Relaxed structures: F-43m ZnTe(110) on F-43m InP(110)

1 cell of ZnTe(110) on 1 of InP(110), with [1-10] along [1-10]; the film is strained by −3.3% and −3.3% in the plane and +2.6% along its normal. The learned potential PET-MAD placed the film on the substrate, for up to three pairs of terminations. DFT then relaxed up to 6 Å on each side of the interface, with the rest of the substrate held and the rest of the film rigid, and the same atoms of each slab alone.

The strained slab of F-43m ZnTe(110) alone (9 Te and 9 Zn atoms), relaxed in r2SCAN+rVV10:
18
Lattice="4.162 0 0 0 5.886 0 0 0 32" pbc="T T F"
Te 0.01 1.327 6.94
Zn 2.09 2.569 7.721
Zn 0.013 0.141 9.278
Te 2.094 4.468 9.437
Te 0.014 1.497 11.562
Zn 2.095 3.041 11.628
Zn 0.015 0.117 13.794
Te 2.095 4.468 13.795
Te 0.015 1.525 16.002
Zn 2.096 3.06 16.001
Zn 0.015 0.117 18.208
Te 2.095 4.468 18.209
Te 0.012 1.498 20.442
Zn 2.094 3.042 20.375
Te 2.091 4.473 22.566
Zn 0.011 0.146 22.726
Zn 2.082 2.574 24.285
Te 0.002 1.333 25.06
